Relaxed surfaces of Cu2NiO3 (Pmmn)

Miller indices refer to the conventional cell with roughly a = 4.0 Å, b = 9.3 Å, c = 3.1 Å. A slab's termination, or an adsorbate's site, needn't be the most stable one. Unless it was free, the lattice is the bulk crystal's, which may come from another functional.

A (021) slab with H added as an adsorbate (24 Cu, 1 H, 12 Ni and 36 O atoms, net moment 2.5 μB), relaxed in r2SCAN with the first 40 atoms held:
73
Lattice="7.9747 0 0 -0.0115 11.2572 0 0 0 21.1556" pbc="T T F"
O 1.012 1.36 5.989
Cu 3.015 1.422 6.027
O 5 1.36 5.989
Cu 7.002 1.422 6.027
O 2.996 10.599 6.601
O 6.984 10.599 6.601
Ni 1.002 10.722 6.551
Ni 4.99 10.722 6.551
Cu 1.006 6.743 6.697
Cu 4.993 6.743 6.697
O 2.996 6.771 6.712
O 6.983 6.771 6.712
Cu 3.001 8.666 6.72
Cu 6.988 8.666 6.72
O 1.003 4.876 6.857
O 4.99 4.876 6.857
O 1.005 8.705 6.935
O 4.992 8.705 6.935
Ni 3.003 4.792 7.124
Ni 6.99 4.792 7.124
O 2.994 2.802 7.431
O 6.982 2.802 7.431
Cu 1 2.606 7.491
Cu 4.987 2.606 7.491
Cu 2.992 11.158 8.471
Cu 6.979 11.158 8.471
O 0.996 10.991 8.584
O 4.983 10.991 8.584
Ni 0.994 8.984 9.045
Ni 4.981 8.984 9.045
O 2.994 5.02 9.143
O 6.982 5.02 9.143
Cu 1.001 5.024 9.311
Cu 4.988 5.024 9.311
Cu 2.998 6.961 9.344
Cu 6.985 6.961 9.344
O 2.993 8.882 9.296
O 6.981 8.882 9.296
O 1.005 3.103 9.36
O 4.993 3.103 9.36
O 4.964 6.957 9.528
Ni 3.005 2.999 9.597
Ni 6.993 3.001 9.601
O 1.029 6.957 9.57
O 3.01 0.998 10.076
O 6.987 1.001 10.075
Cu 1.008 0.83 10.183
Cu 4.998 0.837 10.18
Cu 6.999 9.448 11.146
Cu 2.998 9.484 11.12
O 1.004 9.196 11.191
O 5.015 9.134 11.269
Ni 0.901 7.228 11.552
Ni 5.078 7.222 11.616
O 3 3.305 11.713
O 6.982 3.305 11.725
Cu 0.997 3.338 11.929
Cu 4.991 3.342 11.919
O 6.964 7.105 11.928
O 1.013 1.412 12.044
O 4.991 1.415 12.045
Cu 3 5.222 12.031
Cu 6.989 5.239 12.003
O 1.027 5.252 12.033
O 4.98 5.267 12.003
Ni 3.004 1.272 12.104
Ni 6.989 1.275 12.104
O 3.025 7.18 12.134
Cu 0.996 10.591 12.682
O 3.019 10.628 12.674
Cu 4.992 10.567 12.659
O 6.964 10.645 12.675
H 3.025 7.462 13.059

A (021) slab with H added as an adsorbate (24 Cu, 1 H, 12 Ni and 36 O atoms, net moment 1.1 μB), relaxed in r2SCAN with the first 40 atoms held:
73
Lattice="7.9747 0 0 -0.0115 11.2572 0 0 0 21.1556" pbc="T T F"
O 1.012 1.36 5.989
Cu 3.015 1.422 6.027
O 5 1.36 5.989
Cu 7.002 1.422 6.027
O 2.996 10.599 6.601
O 6.984 10.599 6.601
Ni 1.002 10.722 6.551
Ni 4.99 10.722 6.551
Cu 1.006 6.743 6.697
Cu 4.993 6.743 6.697
O 2.996 6.771 6.712
O 6.983 6.771 6.712
Cu 3.001 8.666 6.72
Cu 6.988 8.666 6.72
O 1.003 4.876 6.857
O 4.99 4.876 6.857
O 1.005 8.705 6.935
O 4.992 8.705 6.935
Ni 3.003 4.792 7.124
Ni 6.99 4.792 7.124
O 2.994 2.802 7.431
O 6.982 2.802 7.431
Cu 1 2.606 7.491
Cu 4.987 2.606 7.491
Cu 2.992 11.158 8.471
Cu 6.979 11.158 8.471
O 0.996 10.991 8.584
O 4.983 10.991 8.584
Ni 0.994 8.984 9.045
Ni 4.981 8.984 9.045
O 2.994 5.02 9.143
O 6.982 5.02 9.143
Cu 1.001 5.024 9.311
Cu 4.988 5.024 9.311
Cu 2.998 6.961 9.344
Cu 6.985 6.961 9.344
O 2.993 8.882 9.296
O 6.981 8.882 9.296
O 1.005 3.103 9.36
O 4.993 3.103 9.36
O 0.998 6.956 9.528
O 4.996 6.959 9.525
Ni 3.006 3.01 9.605
Ni 6.99 3.001 9.604
O 3.002 1.011 10.07
O 6.993 0.965 10.118
Cu 1.005 0.849 10.177
Cu 4.997 0.823 10.185
O 0.964 9.152 11.218
O 5.018 9.181 11.204
Cu 6.984 9.209 11.21
Cu 3.001 9.373 11.152
Ni 4.973 7.194 11.549
Ni 1.008 7.184 11.555
O 2.993 3.3 11.724
O 6.99 3.313 11.711
O 3.002 7.13 11.822
Cu 1.005 3.35 11.934
Cu 4.984 3.357 11.922
O 6.979 7.145 11.886
O 5.012 1.428 12.04
O 1.004 5.23 12.016
O 4.997 5.234 12.009
Cu 2.997 5.265 11.996
Cu 6.985 5.272 12.014
Ni 3.016 1.306 12.094
O 0.988 1.409 12.078
Ni 6.979 1.362 12.135
Cu 1.081 10.667 12.427
Cu 4.897 10.59 12.613
O 3.016 10.661 12.619
O 6.9 10.648 12.877
H 7.031 10.407 13.803

A (021) slab with H added as an adsorbate (24 Cu, 1 H, 12 Ni and 36 O atoms, net moment 1.1 μB), relaxed in r2SCAN with the first 40 atoms held:
73
Lattice="7.9747 0 0 -0.0115 11.2572 0 0 0 21.1556" pbc="T T F"
O 1.012 1.36 5.989
Cu 3.015 1.422 6.027
O 5 1.36 5.989
Cu 7.002 1.422 6.027
O 2.996 10.599 6.601
O 6.984 10.599 6.601
Ni 1.002 10.722 6.551
Ni 4.99 10.722 6.551
Cu 1.006 6.743 6.697
Cu 4.993 6.743 6.697
O 2.996 6.771 6.712
O 6.983 6.771 6.712
Cu 3.001 8.666 6.72
Cu 6.988 8.666 6.72
O 1.003 4.876 6.857
O 4.99 4.876 6.857
O 1.005 8.705 6.935
O 4.992 8.705 6.935
Ni 3.003 4.792 7.124
Ni 6.99 4.792 7.124
O 2.994 2.802 7.431
O 6.982 2.802 7.431
Cu 1 2.606 7.491
Cu 4.987 2.606 7.491
Cu 2.992 11.158 8.471
Cu 6.979 11.158 8.471
O 0.996 10.991 8.584
O 4.983 10.991 8.584
Ni 0.994 8.984 9.045
Ni 4.981 8.984 9.045
O 2.994 5.02 9.143
O 6.982 5.02 9.143
Cu 1.001 5.024 9.311
Cu 4.988 5.024 9.311
Cu 2.998 6.961 9.344
Cu 6.985 6.961 9.344
O 2.993 8.882 9.296
O 6.981 8.882 9.296
O 1.005 3.103 9.36
O 4.993 3.103 9.36
O 4.992 6.968 9.509
Ni 3.004 2.999 9.609
Ni 6.993 2.999 9.61
O 1.003 6.967 9.56
O 3.004 0.991 10.073
O 6.991 0.991 10.073
Cu 1.007 0.824 10.186
Cu 4.995 0.829 10.183
O 1.007 9.196 11.208
O 4.995 9.181 11.228
Cu 2.999 9.38 11.157
Cu 6.989 9.373 11.16
Ni 4.989 7.194 11.524
Ni 1.001 7.224 11.642
O 2.998 3.267 11.719
O 6.981 3.268 11.719
O 2.972 7.088 11.698
O 7.011 7.092 11.718
Cu 0.999 3.306 11.939
Cu 4.987 3.317 11.937
O 1.007 5.198 11.884
Cu 2.992 5.229 11.914
O 4.995 5.216 11.934
Cu 6.992 5.231 11.92
Ni 2.997 1.255 12.105
Ni 6.987 1.254 12.106
O 1.004 1.374 12.059
O 4.992 1.381 12.057
Cu 0.983 10.539 12.64
Cu 4.971 10.554 12.628
O 2.988 10.616 12.668
O 6.977 10.616 12.67
H 1.007 7.46 13.047

A (021) slab (24 Cu, 12 Ni and 36 O atoms), relaxed in r2SCAN with the first 40 atoms held:
72
Lattice="7.9747 0 0 -0.0115 11.2572 0 0 0 21.1556" pbc="T T F"
O 1.012 1.36 5.989
Cu 3.015 1.422 6.027
O 5 1.36 5.989
Cu 7.002 1.422 6.027
O 2.996 10.599 6.601
O 6.984 10.599 6.601
Ni 1.002 10.722 6.551
Ni 4.99 10.722 6.551
Cu 1.006 6.743 6.697
Cu 4.993 6.743 6.697
O 2.996 6.771 6.712
O 6.983 6.771 6.712
Cu 3.001 8.666 6.72
Cu 6.988 8.666 6.72
O 1.003 4.876 6.857
O 4.99 4.876 6.857
O 1.005 8.705 6.935
O 4.992 8.705 6.935
Ni 3.003 4.792 7.124
Ni 6.99 4.792 7.124
O 2.994 2.802 7.431
O 6.982 2.802 7.431
Cu 1 2.606 7.491
Cu 4.987 2.606 7.491
Cu 2.992 11.158 8.471
Cu 6.979 11.158 8.471
O 0.996 10.991 8.584
O 4.983 10.991 8.584
Ni 0.994 8.984 9.045
Ni 4.981 8.984 9.045
O 2.994 5.02 9.143
O 6.982 5.02 9.143
Cu 1.001 5.024 9.311
Cu 4.988 5.024 9.311
Cu 2.998 6.961 9.344
Cu 6.985 6.961 9.344
O 2.993 8.882 9.296
O 6.981 8.882 9.296
O 1.005 3.103 9.36
O 4.993 3.103 9.36
O 1.004 6.967 9.514
O 4.992 6.966 9.517
Ni 3.005 3.004 9.613
Ni 6.992 3.004 9.613
O 3.003 0.996 10.07
O 6.99 0.995 10.07
Cu 1.006 0.832 10.181
Cu 4.994 0.833 10.181
O 1.004 9.182 11.234
O 4.992 9.181 11.233
Cu 2.999 9.365 11.169
Cu 6.985 9.363 11.17
Ni 0.995 7.19 11.535
Ni 4.983 7.19 11.538
O 2.994 3.28 11.72
O 6.981 3.281 11.72
O 2.996 7.115 11.801
O 6.982 7.116 11.806
Cu 0.997 3.322 11.936
Cu 4.985 3.324 11.937
O 1.003 5.213 11.95
Cu 2.992 5.246 11.963
O 4.989 5.215 11.956
Cu 6.98 5.247 11.963
Ni 2.996 1.267 12.102
Ni 6.983 1.267 12.102
O 1.002 1.388 12.052
O 4.99 1.389 12.053
Cu 0.98 10.565 12.617
Cu 4.968 10.565 12.617
O 2.985 10.628 12.661
O 6.974 10.628 12.663

A (021) slab (24 Cu, 12 Ni and 36 O atoms), relaxed in HSE06+D4 with the first 40 atoms held:
72
Lattice="7.9747 0 0 -0.0115 11.2572 0 0 0 21.1556" pbc="T T F"
O 1.012 1.36 5.989
Cu 3.015 1.422 6.027
O 5 1.36 5.989
Cu 7.002 1.422 6.027
O 2.996 10.599 6.601
O 6.984 10.599 6.601
Ni 1.002 10.722 6.551
Ni 4.99 10.722 6.551
Cu 1.006 6.743 6.697
Cu 4.993 6.743 6.697
O 2.996 6.771 6.712
O 6.983 6.771 6.712
Cu 3.001 8.666 6.72
Cu 6.988 8.666 6.72
O 1.003 4.876 6.857
O 4.99 4.876 6.857
O 1.005 8.705 6.935
O 4.992 8.705 6.935
Ni 3.003 4.792 7.124
Ni 6.99 4.792 7.124
O 2.994 2.802 7.431
O 6.982 2.802 7.431
Cu 1 2.606 7.491
Cu 4.987 2.606 7.491
Cu 2.992 11.158 8.471
Cu 6.979 11.158 8.471
O 0.996 10.991 8.584
O 4.983 10.991 8.584
Ni 0.994 8.984 9.045
Ni 4.981 8.984 9.045
O 2.994 5.02 9.143
O 6.982 5.02 9.143
Cu 1.001 5.024 9.311
Cu 4.988 5.024 9.311
Cu 2.998 6.961 9.344
Cu 6.985 6.961 9.344
O 2.993 8.882 9.296
O 6.981 8.882 9.296
O 1.005 3.103 9.36
O 4.993 3.103 9.36
O 1.003 6.961 9.498
O 4.99 6.961 9.498
Ni 3.001 3.018 9.604
Ni 6.989 3.018 9.604
O 3.001 0.975 10.058
O 6.989 0.975 10.058
Cu 1.006 0.852 10.153
Cu 4.994 0.852 10.153
O 1.002 9.223 11.25
O 4.989 9.223 11.25
Cu 2.994 9.32 11.177
Cu 6.981 9.321 11.177
Ni 0.998 7.179 11.536
Ni 4.986 7.179 11.536
O 2.996 3.267 11.728
O 6.983 3.267 11.728
O 2.995 7.11 11.775
O 6.983 7.11 11.775
Cu 1 3.3 11.92
Cu 4.987 3.3 11.92
O 1.003 5.172 11.93
Cu 2.992 5.241 11.93
O 4.99 5.172 11.93
Cu 6.98 5.241 11.93
Ni 2.994 1.266 12.082
Ni 6.981 1.266 12.082
O 1.001 1.355 12.052
O 4.989 1.355 12.052
Cu 0.989 10.57 12.606
Cu 4.976 10.57 12.606
O 2.989 10.621 12.666
O 6.976 10.621 12.666

A (021) slab with H added as an adsorbate (24 Cu, 1 H, 12 Ni and 36 O atoms, net moment 5 μB), relaxed in HSE06+D4 with the first 40 atoms held:
73
Lattice="7.9747 0 0 -0.0115 11.2572 0 0 0 21.1556" pbc="T T F"
O 1.012 1.36 5.989
Cu 3.015 1.422 6.027
O 5 1.36 5.989
Cu 7.002 1.422 6.027
O 2.996 10.599 6.601
O 6.984 10.599 6.601
Ni 1.002 10.722 6.551
Ni 4.99 10.722 6.551
Cu 1.006 6.743 6.697
Cu 4.993 6.743 6.697
O 2.996 6.771 6.712
O 6.983 6.771 6.712
Cu 3.001 8.666 6.72
Cu 6.988 8.666 6.72
O 1.003 4.876 6.857
O 4.99 4.876 6.857
O 1.005 8.705 6.935
O 4.992 8.705 6.935
Ni 3.003 4.792 7.124
Ni 6.99 4.792 7.124
O 2.994 2.802 7.431
O 6.982 2.802 7.431
Cu 1 2.606 7.491
Cu 4.987 2.606 7.491
Cu 2.992 11.158 8.471
Cu 6.979 11.158 8.471
O 0.996 10.991 8.584
O 4.983 10.991 8.584
Ni 0.994 8.984 9.045
Ni 4.981 8.984 9.045
O 2.994 5.02 9.143
O 6.982 5.02 9.143
Cu 1.001 5.024 9.311
Cu 4.988 5.024 9.311
Cu 2.998 6.961 9.344
Cu 6.985 6.961 9.344
O 2.993 8.882 9.296
O 6.981 8.882 9.296
O 1.005 3.103 9.36
O 4.993 3.103 9.36
O 1.036 6.94 9.519
O 4.959 6.953 9.545
Ni 3 2.995 9.604
Ni 6.991 2.996 9.608
O 3.01 0.952 10.07
O 6.98 0.96 10.065
Cu 1.006 0.782 10.198
Cu 4.997 0.824 10.18
O 1.007 9.207 11.129
Cu 2.961 9.498 11.123
O 4.986 9.226 11.212
Cu 7.019 9.445 11.155
Ni 0.922 7.229 11.515
Ni 5.075 7.216 11.543
O 3 3.266 11.71
O 6.979 3.271 11.722
O 6.984 7.069 11.826
Cu 0.998 3.298 11.877
Cu 4.992 3.286 11.897
O 1.006 1.399 12.006
O 4.989 1.371 12.042
O 1.038 5.199 11.952
Cu 2.997 5.183 12.008
O 4.958 5.188 11.994
Cu 6.986 5.21 11.957
Ni 2.983 1.214 12.111
Ni 7.001 1.219 12.11
O 2.999 7.144 12.121
Cu 4.987 10.508 12.695
O 3.063 10.58 12.721
O 6.904 10.594 12.715
Cu 0.985 10.48 12.917
H 2.983 7.453 13.031
